Relaxed point defects in Na4YNbO6 (C2)

Each is one defect in a periodic cell, named by the atoms that it adds and removes. Nearby atoms may have rearranged, and its site needn't be the most stable one. Unless it was free, the lattice is the bulk crystal's, which may come from another functional.

One Nb vacancy (Na32Nb7O48Y8, net moment 1 μB), relaxed in PBEsol:
95
Lattice="-11.331 0 0.049 -20.7618 9.799 -5.3362 -20.7618 -9.799 -5.3362" pbc="T T T"
O -40.6 -1.839 -9.607
O -40.338 1.707 -9.577
O -46.261 -1.896 -9.479
O -43.621 0.164 -9.486
O -37.928 0.15 -9.538
O -46.018 1.773 -9.536
Na -33.966 -3.483 -8.058
Na -42.274 -1.551 -8.076
Na -34.049 0.259 -8.092
Na -36.771 -4.814 -7.987
Na -39.598 -3.316 -8.025
Na -36.771 -1.582 -7.988
Na -39.623 0.094 -7.967
Na -36.822 1.539 -7.991
Na -42.429 1.603 -8.009
Na -33.952 3.364 -8.026
Na -31.115 -4.635 -7.929
Na -39.64 3.254 -7.949
O -32.992 -5 -6.707
O -30.061 -3.066 -6.727
O -27.119 -4.716 -6.479
O -30.053 0.155 -6.455
O -27.168 5.045 -6.458
O -32.848 5.068 -6.491
O -30.439 6.668 -6.46
O -35.844 -6.775 -6.444
O -30.144 -6.756 -6.446
O -36.039 -3.12 -6.355
O -27.271 -1.836 -6.429
O -35.615 0.094 -6.45
O -33.262 1.726 -6.436
O -27.614 1.709 -6.42
O -35.841 3.004 -6.445
O -30.177 3.011 -6.432
O -36.106 6.644 -6.407
Nb -23.565 -8.107 -5.353
Na -23.533 -4.871 -5.411
Y -29.314 -1.713 -5.408
Na -26.429 -9.774 -5.32
Na -32.093 -9.746 -5.297
Nb -29.284 -8.108 -5.286
Y -26.422 -6.534 -5.305
Y -32.089 -6.359 -5.316
Na -29.357 -4.825 -5.33
Nb -26.456 -3.269 -5.337
Na -26.478 0.012 -5.287
Na -20.757 0.125 -5.283
Nb -29.272 1.633 -5.283
Nb -23.581 1.686 -5.34
Y -32.079 3.305 -5.32
Y -26.442 3.261 -5.318
Na -29.258 4.91 -5.327
Na -23.592 4.919 -5.306
Nb -26.432 6.542 -5.334
Nb -32.086 6.574 -5.329
Y -29.242 8.204 -5.32
Y -23.605 8.209 -5.318
Y -23.735 -1.564 -5.206
O -21.156 -2.398 -5.025
O -17.001 -6.774 -4.193
O -22.701 -6.735 -4.203
O -25.665 -4.72 -4.155
O -16.732 -3.153 -4.248
O -22.184 -2.951 -4.201
O -20.116 -1.837 -4.21
O -17.24 0.143 -4.188
O -22.832 0.171 -4.163
O -25.244 1.71 -4.226
O -19.601 1.772 -4.198
O -22.684 3.018 -4.232
O -17.016 3.023 -4.204
O -25.689 5.033 -4.191
O -20.018 5.078 -4.247
O -16.744 6.647 -4.238
O -22.407 6.679 -4.224
O -25.494 -1.831 -4.102
O -19.845 -5.055 -3.931
Na -16.122 -4.83 -2.695
Na -16.098 -1.559 -2.66
Na -13.21 3.266 -2.685
Na -21.651 -4.782 -2.644
Na -18.98 -3.416 -2.633
Na -13.24 0.113 -2.637
Na -18.853 0.217 -2.585
Na -16.09 1.56 -2.619
Na -10.398 1.637 -2.643
Na -18.899 3.361 -2.624
Na -13.439 -3.353 -2.522
Na -10.438 -1.413 -2.537
O -6.577 -1.888 -1.157
O -12.272 -1.858 -1.137
O -14.928 0.165 -1.089
O -9.232 0.169 -1.141
O -12.51 1.706 -1.063
O -6.826 1.768 -1.102
